Relaxed structures: P63/mmc Tb(0001) on R3m InSe(0001)

4 cells of Tb(0001) on 3 of InSe(0001), with [2-1-10] along [10-10]; the film is strained by −4.2% and −4.2% in the plane and +3.5% along its normal. The learned potential PET-MAD placed the film on the substrate, for up to three pairs of terminations. DFT then relaxed up to 6 Å on each side of the interface, with the rest of the substrate held and the rest of the film rigid, and the same atoms of each slab alone.

The strained slab of P63/mmc Tb(0001) alone (Tb20), relaxed in r2SCAN+rVV10:
20
Lattice="0 6.9663 0 -6.033 -3.4832 0 0 0 25.6" pbc="T T F"
Tb -4.152 -2.384 7.078
Tb -1.136 -0.643 7.078
Tb -4.152 1.099 7.078
Tb -1.136 2.84 7.078
Tb -5.15 -0.627 9.891
Tb -2.134 1.115 9.891
Tb -5.15 2.857 9.891
Tb -2.134 4.598 9.891
Tb -4.146 -2.366 12.798
Tb -1.129 -0.624 12.798
Tb -4.146 1.117 12.798
Tb -1.129 2.859 12.798
Tb -5.147 -0.622 15.755
Tb -2.13 1.119 15.755
Tb -5.147 2.861 15.755
Tb -2.13 4.602 15.755
Tb -4.144 -2.377 18.583
Tb -1.128 -0.636 18.583
Tb -4.144 1.106 18.583
Tb -1.128 2.848 18.583
